Relaxed structures from a DFT study of O3 adsorbed on bare Ta(110)

They can include metastable forms and reference structures, such as a clean host or a free molecule. Learned potentials proposed many of the starting structures, and made any amorphous part.

A slab (O3Ta64), relaxed in r2SCAN+rVV10 with the first 32 atoms held:
67
Lattice="11.4097 0 0 -3.8032 10.7572 0 0 0 24" pbc="T T F"
Ta 0.951 1.345 5
Ta 3.803 1.345 5
Ta 6.656 1.345 5
Ta 9.508 1.345 5
Ta 0 4.034 5
Ta 2.852 4.034 5
Ta 5.705 4.034 5
Ta 8.557 4.034 5
Ta -0.951 6.723 5
Ta 1.902 6.723 5
Ta 4.754 6.723 5
Ta 7.606 6.723 5
Ta -1.902 9.412 5
Ta 0.951 9.412 5
Ta 3.803 9.412 5
Ta 6.656 9.412 5
Ta 0 0 7.329
Ta 2.852 0 7.329
Ta 5.705 0 7.329
Ta 8.557 0 7.329
Ta -0.951 2.689 7.329
Ta 1.902 2.689 7.329
Ta 4.754 2.689 7.329
Ta 7.606 2.689 7.329
Ta -1.902 5.379 7.329
Ta 0.951 5.379 7.329
Ta 3.803 5.379 7.329
Ta 6.656 5.379 7.329
Ta -2.852 8.068 7.329
Ta 0 8.068 7.329
Ta 2.852 8.068 7.329
Ta 5.705 8.068 7.329
Ta 0.963 1.333 9.638
Ta 3.825 1.339 9.639
Ta 9.533 1.346 9.646
Ta 0.001 4.016 9.631
Ta 2.872 4.028 9.638
Ta 8.567 4.032 9.642
Ta -0.957 6.721 9.627
Ta 1.914 6.708 9.631
Ta 7.607 6.726 9.64
Ta -1.895 9.416 9.633
Ta 6.664 9.412 9.646
Ta 6.684 1.324 9.69
Ta 5.716 4.016 9.691
Ta 4.764 6.704 9.668
Ta 0.985 9.402 9.664
Ta 3.828 9.396 9.685
Ta -0.07 8.088 11.799
Ta 0.033 0.054 11.895
Ta 7.76 2.625 11.906
Ta 1.937 2.737 11.916
Ta -0.926 2.762 11.899
Ta 6.751 5.315 11.892
Ta -1.922 5.439 11.894
Ta 0.937 5.425 11.938
Ta 5.746 7.998 11.879
Ta -2.871 8.13 11.872
Ta 4.9 10.706 11.91
Ta 2.936 0.017 11.953
Ta 4.943 2.471 12.002
Ta 3.944 5.19 12.007
Ta 2.906 7.887 11.973
Ta 2.124 10.558 11.988
O 4.448 0.768 13.038
O 3.452 3.483 13.017
O 2.431 6.208 13.032

A slab (O3Ta64), relaxed in r2SCAN+rVV10 with the first 32 atoms held:
67
Lattice="11.4097 0 0 -3.8032 10.7572 0 0 0 24" pbc="T T F"
Ta 0.95 1.34 5
Ta 3.8 1.34 5
Ta 6.66 1.34 5
Ta 9.51 1.34 5
Ta 0 4.03 5
Ta 2.85 4.03 5
Ta 5.7 4.03 5
Ta 8.56 4.03 5
Ta -0.95 6.72 5
Ta 1.9 6.72 5
Ta 4.75 6.72 5
Ta 7.61 6.72 5
Ta -1.9 9.41 5
Ta 0.95 9.41 5
Ta 3.8 9.41 5
Ta 6.66 9.41 5
Ta 0 0 7.33
Ta 2.85 0 7.33
Ta 5.7 0 7.33
Ta 8.56 0 7.33
Ta -0.95 2.69 7.33
Ta 1.9 2.69 7.33
Ta 4.75 2.69 7.33
Ta 7.61 2.69 7.33
Ta -1.9 5.38 7.33
Ta 0.95 5.38 7.33
Ta 3.8 5.38 7.33
Ta 6.66 5.38 7.33
Ta -2.85 8.07 7.33
Ta 0 8.07 7.33
Ta 2.85 8.07 7.33
Ta 5.7 8.07 7.33
Ta 0.949 1.348 9.627
Ta 3.821 1.319 9.648
Ta 9.504 1.349 9.632
Ta -0.936 6.713 9.623
Ta 7.638 6.717 9.648
Ta -1.903 9.415 9.641
Ta 0.967 9.404 9.623
Ta 6.653 9.415 9.626
Ta 6.672 1.325 9.655
Ta 0.024 4.045 9.66
Ta 2.888 4.018 9.689
Ta 5.742 4.01 9.676
Ta 8.583 4.028 9.656
Ta 1.914 6.716 9.687
Ta 4.783 6.697 9.689
Ta 3.802 9.388 9.66
Ta -0.917 2.707 11.848
Ta 4.75 10.722 11.848
Ta 2.762 0.028 11.872
Ta 11.351 0.042 11.87
Ta 4.845 2.525 11.933
Ta 1.961 2.589 11.883
Ta 7.639 2.667 11.875
Ta 6.844 5.35 11.933
Ta 5.821 8.047 11.883
Ta 8.504 8.145 11.872
Ta 4.128 5.152 11.979
Ta 1.21 5.274 12.023
Ta -1.754 5.446 11.963
Ta 3.04 7.863 12.024
Ta 0.014 8.06 11.973
Ta 1.889 10.6 11.961
O -0.257 6.314 13.021
O 1.568 8.899 13.021
O 2.695 6.166 13.057

A slab (O3Ta64), relaxed in rev-vdW-DF2 with the first 32 atoms held:
67
Lattice="11.4314 0 0 -3.8105 10.7776 0 0 0 24.0456" pbc="T T F"
Ta 0.953 1.348 5.009
Ta 3.81 1.348 5.009
Ta 6.669 1.348 5.009
Ta 9.526 1.348 5.009
Ta 0 4.042 5.009
Ta 2.857 4.042 5.009
Ta 5.716 4.042 5.009
Ta 8.573 4.042 5.009
Ta -0.953 6.736 5.009
Ta 1.906 6.736 5.009
Ta 4.763 6.736 5.009
Ta 7.621 6.736 5.009
Ta -1.906 9.43 5.009
Ta 0.953 9.43 5.009
Ta 3.81 9.43 5.009
Ta 6.669 9.43 5.009
Ta 0 0 7.343
Ta 2.857 0 7.343
Ta 5.716 0 7.343
Ta 8.573 0 7.343
Ta -0.953 2.694 7.343
Ta 1.906 2.694 7.343
Ta 4.763 2.694 7.343
Ta 7.621 2.694 7.343
Ta -1.906 5.389 7.343
Ta 0.953 5.389 7.343
Ta 3.81 5.389 7.343
Ta 6.669 5.389 7.343
Ta -2.857 8.083 7.343
Ta 0 8.083 7.343
Ta 2.857 8.083 7.343
Ta 5.716 8.083 7.343
Ta -0.958 6.735 9.648
Ta 0.965 1.339 9.659
Ta 3.834 1.343 9.666
Ta 6.695 1.325 9.705
Ta 9.548 1.347 9.661
Ta 0.002 4.027 9.655
Ta 2.88 4.037 9.666
Ta 5.726 4.024 9.709
Ta 8.58 4.04 9.659
Ta 1.919 6.723 9.657
Ta 4.772 6.718 9.683
Ta 7.619 6.738 9.657
Ta -1.902 9.435 9.65
Ta 0.987 9.421 9.685
Ta 3.834 9.414 9.695
Ta 6.674 9.43 9.659
Ta -0.074 8.112 11.823
Ta 0.029 0.057 11.908
Ta 7.757 2.631 11.92
Ta -0.936 2.765 11.911
Ta 1.928 2.751 11.942
Ta 6.75 5.327 11.909
Ta 9.499 5.447 11.907
Ta 5.748 8.013 11.895
Ta -2.88 8.146 11.888
Ta 4.894 10.723 11.924
Ta 2.929 0.026 11.973
Ta 4.938 2.49 12.03
Ta 3.941 5.215 12.032
Ta 0.932 5.445 11.961
Ta 2.905 7.921 11.991
Ta 2.115 10.593 11.997
O 4.441 0.779 13.075
O 3.443 3.507 13.057
O 2.422 6.239 13.069

A slab (O3Ta64), relaxed in vdW-DF2 with the first 32 atoms held:
67
Lattice="11.7143 0 0 -3.9048 11.0444 0 0 0 24.6408" pbc="T T F"
Ta 0.976 1.381 5.133
Ta 3.905 1.381 5.133
Ta 6.834 1.381 5.133
Ta 9.762 1.381 5.133
Ta 0 4.142 5.133
Ta 2.928 4.142 5.133
Ta 5.857 4.142 5.133
Ta 8.786 4.142 5.133
Ta -0.976 6.902 5.133
Ta 1.953 6.902 5.133
Ta 4.881 6.902 5.133
Ta 7.809 6.902 5.133
Ta -1.953 9.663 5.133
Ta 0.976 9.663 5.133
Ta 3.905 9.663 5.133
Ta 6.834 9.663 5.133
Ta 0 0 7.525
Ta 2.928 0 7.525
Ta 5.857 0 7.525
Ta 8.786 0 7.525
Ta -0.976 2.761 7.525
Ta 1.953 2.761 7.525
Ta 4.881 2.761 7.525
Ta 7.809 2.761 7.525
Ta -1.953 5.523 7.525
Ta 0.976 5.523 7.525
Ta 3.905 5.523 7.525
Ta 6.834 5.523 7.525
Ta -2.928 8.283 7.525
Ta 0 8.283 7.525
Ta 2.928 8.283 7.525
Ta 5.857 8.283 7.525
Ta 0.986 1.371 9.894
Ta 3.926 1.378 9.897
Ta 6.858 1.359 9.949
Ta 9.786 1.385 9.903
Ta -0.001 4.126 9.889
Ta 2.947 4.139 9.898
Ta 8.794 4.143 9.899
Ta -0.986 6.901 9.883
Ta 1.962 6.888 9.888
Ta 4.886 6.885 9.923
Ta 7.806 6.907 9.898
Ta 3.928 9.65 9.939
Ta -1.952 9.669 9.887
Ta 1.01 9.654 9.924
Ta 6.84 9.667 9.904
Ta 5.864 4.125 9.951
Ta -0.095 8.309 12.107
Ta 0.044 0.078 12.204
Ta 7.954 2.699 12.211
Ta 1.968 2.815 12.229
Ta -0.948 2.852 12.206
Ta 6.914 5.457 12.2
Ta -1.976 5.596 12.2
Ta 5.883 8.207 12.184
Ta 8.755 8.361 12.179
Ta 5.024 10.99 12.215
Ta 3 0.022 12.262
Ta 5.081 2.535 12.31
Ta 4.056 5.325 12.314
Ta 0.944 5.577 12.257
Ta 2.975 8.1 12.276
Ta 2.189 10.83 12.28
O 3.546 3.569 13.334
O 4.573 0.773 13.352
O 2.494 6.371 13.351
